Relaxed structures: In0.5Ga0.5As/In0.4375Al0.5625As on In0.9375Ga0.0625P(001)

Each layer is strained to the substrate's lattice, and an alloy is one quasirandom cell.

A superlattice of the two layers (Al14As48Ga12In22), relaxed in r2SCAN:
96
Lattice="8.283 0 0 0 8.283 0 0 0 35.116" pbc="T T T"
Ga 8.247 4.182 0.627
Ga 4.168 4.172 0.679
Ga 4.178 8.243 0.702
In 8.251 8.251 0.69
As 2.057 4.145 1.967
As 2.178 0.002 2.097
As 6.217 4.239 2.077
As 6.107 8.179 2.209
In 2.11 2.117 3.619
In 6.181 2.108 3.627
In 2.101 6.172 3.617
Ga 6.174 6.166 3.611
As 8.171 6.207 5.025
As 0.006 2.064 5.148
As 4.247 6.105 5.141
As 4.144 2.182 5.263
Ga 4.183 4.183 6.673
In 8.249 4.177 6.664
In 4.177 8.249 6.673
In 8.239 8.237 6.67
As 2.176 4.248 8.085
As 6.113 4.147 8.199
As 2.065 8.173 8.205
As 6.211 0.006 8.318
In 2.099 2.107 9.61
Ga 6.175 2.114 9.63
Ga 2.106 6.17 9.604
Ga 6.184 6.18 9.616
As 0.003 6.103 10.936
As 8.177 2.188 11.041
As 4.145 6.206 11.027
As 4.241 2.072 11.133
Ga 4.169 4.174 12.45
Ga 4.182 8.246 12.447
In 8.252 8.253 12.446
Ga 8.243 4.183 12.469
As 2.184 0.004 13.843
As 2.083 4.146 13.775
As 6.185 4.248 13.889
As 6.106 8.181 13.956
In 2.142 2.092 15.399
In 6.152 2.088 15.402
In 2.133 6.198 15.397
Ga 6.151 6.2 15.398
As 8.179 6.214 16.763
As 0.006 2.068 16.878
As 4.25 6.204 16.98
As 4.146 2.073 17.096
Al 4.175 4.169 18.396
In 8.242 4.177 18.391
In 8.245 8.245 18.396
Al 4.177 8.25 18.413
As 2.174 4.253 19.8
As 2.164 8.171 19.828
As 6.099 4.141 19.917
As 6.115 8.282 19.945
In 2.119 2.085 21.284
Al 6.166 2.086 21.295
Al 2.117 6.196 21.281
Al 6.168 6.196 21.288
As 0 6.114 22.583
As 8.178 2.167 22.694
As 4.142 6.21 22.717
As 4.253 2.069 22.827
Al 4.167 4.171 24.128
Al 8.248 4.175 24.114
In 8.245 8.249 24.125
Al 4.172 8.25 24.129
As 2.075 4.143 25.43
As 2.177 0.001 25.521
As 6.198 4.253 25.541
As 6.096 8.176 25.634
In 2.134 2.095 27.068
In 6.158 2.094 27.065
In 2.13 6.19 27.069
Al 6.163 6.193 27.067
As 8.179 6.208 28.437
As 0.004 2.072 28.553
As 4.259 6.198 28.641
As 4.147 2.077 28.756
Al 4.172 4.169 30.065
In 8.244 4.177 30.071
Al 4.175 8.249 30.068
In 8.247 8.244 30.065
As 2.177 4.25 31.475
As 2.169 8.172 31.491
As 6.094 4.142 31.589
As 6.109 8.282 31.605
Al 2.121 6.2 32.946
In 2.123 2.08 32.954
Al 6.164 2.082 32.96
Al 6.167 6.201 32.952
As 0.001 6.136 34.237
As 8.178 2.154 34.349
As 4.145 6.214 34.381
As 4.253 2.061 34.493
